Relaxed structures from a DFT study of these cases:
- Ru (P63/mmc)
- pseudomorphic Ru on Ta(100)

They can include metastable forms and reference structures, such as a clean host or a free molecule. Learned potentials proposed many of the starting structures, and made any amorphous part.

Whole layers (RuTa10), relaxed in r2SCAN+rVV10 with the first 2 atoms held:
11
Lattice="3.2942 0 0 0 3.2942 0 0 0 36.8" pbc="T T F"
Ta 0 0 2
Ta 1.647 1.647 3.647
Ta 0 0 5.258
Ta 1.647 1.647 6.95
Ta 0 0 8.582
Ta 1.647 1.647 10.223
Ta 0 0 11.9
Ta 1.647 1.647 13.534
Ta 0 0 15.09
Ta 1.647 1.647 16.853
Ru 0 0 18.041

Whole layers (RuTa10), relaxed in PBEsol with the first 2 atoms held:
11
Lattice="3.2815 0 0 0 3.2815 0 0 0 36.6579" pbc="T T F"
Ta 0 0 1.992
Ta 1.641 1.641 3.633
Ta 0 0 5.235
Ta 1.641 1.641 6.92
Ta 0 0 8.543
Ta 1.641 1.641 10.177
Ta 0 0 11.844
Ta 1.641 1.641 13.471
Ta 0 0 15.028
Ta 1.641 1.641 16.783
Ru 0 0 17.965

Whole layers (RuTa10), relaxed in rev-vdW-DF2 with the first 2 atoms held:
11
Lattice="3.3005 0 0 0 3.3005 0 0 0 36.8703" pbc="T T F"
Ta 0 0 2.004
Ta 1.65 1.65 3.654
Ta 0 0 5.268
Ta 1.65 1.65 6.962
Ta 0 0 8.593
Ta 1.65 1.65 10.238
Ta 0 0 11.914
Ta 1.65 1.65 13.551
Ta 0 0 15.117
Ta 1.65 1.65 16.882
Ru 0 0 18.076

Whole layers (RuTa10), relaxed in RPBE with the first 2 atoms held:
11
Lattice="3.3392 0 0 0 3.3392 0 0 0 37.3027" pbc="T T F"
Ta 0 0 2.027
Ta 1.67 1.67 3.697
Ta 0 0 5.33
Ta 1.67 1.67 7.043
Ta 0 0 8.696
Ta 1.67 1.67 10.361
Ta 0 0 12.058
Ta 1.67 1.67 13.717
Ta 0 0 15.295
Ta 1.67 1.67 17.078
Ru 0 0 18.277

Whole layers (Ru2Ta10), relaxed in r2SCAN+rVV10 with the first 2 atoms held:
12
Lattice="3.2942 0 0 0 3.2942 0 0 0 36.8" pbc="T T F"
Ta 0 0 2
Ta 1.647 1.647 3.647
Ta 0 0 5.258
Ta 1.647 1.647 6.949
Ta 0 0 8.588
Ta 1.647 1.647 10.226
Ta 0 0 11.894
Ta 1.647 1.647 13.535
Ta 0 0 15.132
Ta 1.647 1.647 16.819
Ru 0 0 18.357
Ru 1.647 1.647 19.321

Whole layers (Ru2Ta10), relaxed in PBEsol with the first 2 atoms held:
12
Lattice="3.2815 0 0 0 3.2815 0 0 0 36.6579" pbc="T T F"
Ta 0 0 1.992
Ta 1.641 1.641 3.633
Ta 0 0 5.236
Ta 1.641 1.641 6.921
Ta 0 0 8.55
Ta 1.641 1.641 10.179
Ta 0 0 11.84
Ta 1.641 1.641 13.474
Ta 0 0 15.067
Ta 1.641 1.641 16.749
Ru 0 0 18.284
Ru 1.641 1.641 19.256

Whole layers (Ru2Ta10), relaxed in rev-vdW-DF2 with the first 2 atoms held:
12
Lattice="3.3005 0 0 0 3.3005 0 0 0 36.8703" pbc="T T F"
Ta 0 0 2.004
Ta 1.65 1.65 3.654
Ta 0 0 5.269
Ta 1.65 1.65 6.964
Ta 0 0 8.602
Ta 1.65 1.65 10.241
Ta 0 0 11.911
Ta 1.651 1.651 13.555
Ta 0 0 15.159
Ta 1.651 1.651 16.848
Ru 0.001 0.001 18.392
Ru 1.651 1.651 19.375

Whole layers (Ru2Ta10), relaxed in RPBE with the first 2 atoms held:
12
Lattice="3.3392 0 0 0 3.3392 0 0 0 37.3027" pbc="T T F"
Ta 0 0 2.027
Ta 1.67 1.67 3.697
Ta 0 0 5.331
Ta 1.67 1.67 7.043
Ta 0 0 8.703
Ta 1.67 1.67 10.364
Ta 0 0 12.054
Ta 1.67 1.67 13.718
Ta 0 0 15.338
Ta 1.67 1.67 17.047
Ru 0 0 18.602
Ru 1.67 1.67 19.583

Whole layers (Ru3Ta10, net moment 2.5 μB), relaxed in r2SCAN+rVV10 with the first 2 atoms held:
13
Lattice="3.2942 0 0 0 3.2942 0 0 0 36.8" pbc="T T F"
Ta 0 0 2
Ta 1.647 1.647 3.647
Ta 0 0 5.258
Ta 1.647 1.647 6.952
Ta 0 0 8.585
Ta 1.647 1.647 10.224
Ta 0 0 11.893
Ta 1.647 1.647 13.525
Ta 0 0 15.127
Ta 1.647 1.647 16.86
Ru 0 0 18.251
Ru 1.647 1.647 19.761
Ru 0 0 20.814

Whole layers (Ru3Ta10), relaxed in PBEsol with the first 2 atoms held:
13
Lattice="3.2815 0 0 0 3.2815 0 0 0 36.6579" pbc="T T F"
Ta 0 0 1.992
Ta 1.641 1.641 3.633
Ta 0 0 5.236
Ta 1.641 1.641 6.922
Ta 0 0 8.544
Ta 1.641 1.641 10.176
Ta 0.001 0.001 11.837
Ta 1.642 1.642 13.467
Ta 0.001 0.001 15.066
Ta 1.642 1.642 16.791
Ru 0.002 0.002 18.154
Ru 1.642 1.642 19.752
Ru 0.002 0.002 20.709

Whole layers (Ru3Ta10), relaxed in rev-vdW-DF2 with the first 2 atoms held:
13
Lattice="3.3005 0 0 0 3.3005 0 0 0 36.8703" pbc="T T F"
Ta 0 0 2.004
Ta 1.65 1.65 3.654
Ta 0 0 5.268
Ta 1.651 1.651 6.963
Ta 0.002 0.002 8.595
Ta 1.652 1.652 10.236
Ta 0.003 0.003 11.907
Ta 1.653 1.653 13.547
Ta 0.003 0.003 15.152
Ta 1.653 1.653 16.889
Ru 0.003 0.003 18.254
Ru 1.654 1.654 19.873
Ru 0.004 0.004 20.838

Whole layers (Ru3Ta10, net moment 1.6 μB), relaxed in RPBE with the first 2 atoms held:
13
Lattice="3.3392 0 0 0 3.3392 0 0 0 37.3027" pbc="T T F"
Ta 0 0 2.027
Ta 1.67 1.67 3.697
Ta 0 0 5.33
Ta 1.67 1.67 7.044
Ta 0 0 8.698
Ta 1.67 1.67 10.36
Ta 0 0 12.051
Ta 1.67 1.67 13.71
Ta 0 0 15.33
Ta 1.67 1.67 17.085
Ru 0 0 18.482
Ru 1.67 1.67 20.032
Ru 0 0 21.074

Whole layers (RuTa10), relaxed in r2SCAN+rVV10 with the first 2 atoms held:
11
Lattice="3.2942 0 0 0 3.2942 0 0 0 36.8" pbc="T T F"
Ta 0 0 2
Ta 1.647 1.647 3.647
Ta 0 0 5.255
Ta 1.647 1.647 6.955
Ta 0 0 8.581
Ta 1.647 1.647 10.221
Ta 0 0 11.902
Ta 1.647 1.647 13.493
Ta 0 0 15.085
Ru 1.647 1.647 16.769
Ta 0 0 17.947

Whole layers (RuTa10), relaxed in PBEsol with the first 2 atoms held:
11
Lattice="3.2815 0 0 0 3.2815 0 0 0 36.6579" pbc="T T F"
Ta 0 0 1.992
Ta 1.641 1.641 3.633
Ta 0 0 5.233
Ta 1.641 1.641 6.927
Ta 0.001 0.001 8.541
Ta 1.641 1.641 10.173
Ta 0 0 11.845
Ta 1.641 1.641 13.428
Ta 0 0 15.029
Ru 1.641 1.641 16.68
Ta 0 0 17.89

Whole layers (RuTa10), relaxed in rev-vdW-DF2 with the first 2 atoms held:
11
Lattice="3.3005 0 0 0 3.3005 0 0 0 36.8703" pbc="T T F"
Ta 0 0 2.004
Ta 1.65 1.65 3.654
Ta 0.001 0.001 5.266
Ta 1.652 1.652 6.968
Ta 0.002 0.002 8.592
Ta 1.653 1.653 10.234
Ta 0.003 0.003 11.916
Ta 1.653 1.653 13.511
Ta 0.003 0.003 15.115
Ru 1.653 1.653 16.787
Ta 0.003 0.003 17.997

Whole layers (RuTa10), relaxed in RPBE with the first 2 atoms held:
11
Lattice="3.3392 0 0 0 3.3392 0 0 0 37.3027" pbc="T T F"
Ta 0 0 2.027
Ta 1.67 1.67 3.697
Ta 0 0 5.328
Ta 1.67 1.67 7.047
Ta 0 0 8.695
Ta 1.67 1.67 10.358
Ta 0 0 12.061
Ta 1.67 1.67 13.676
Ta 0 0 15.288
Ru 1.67 1.67 16.996
Ta 0 0 18.184
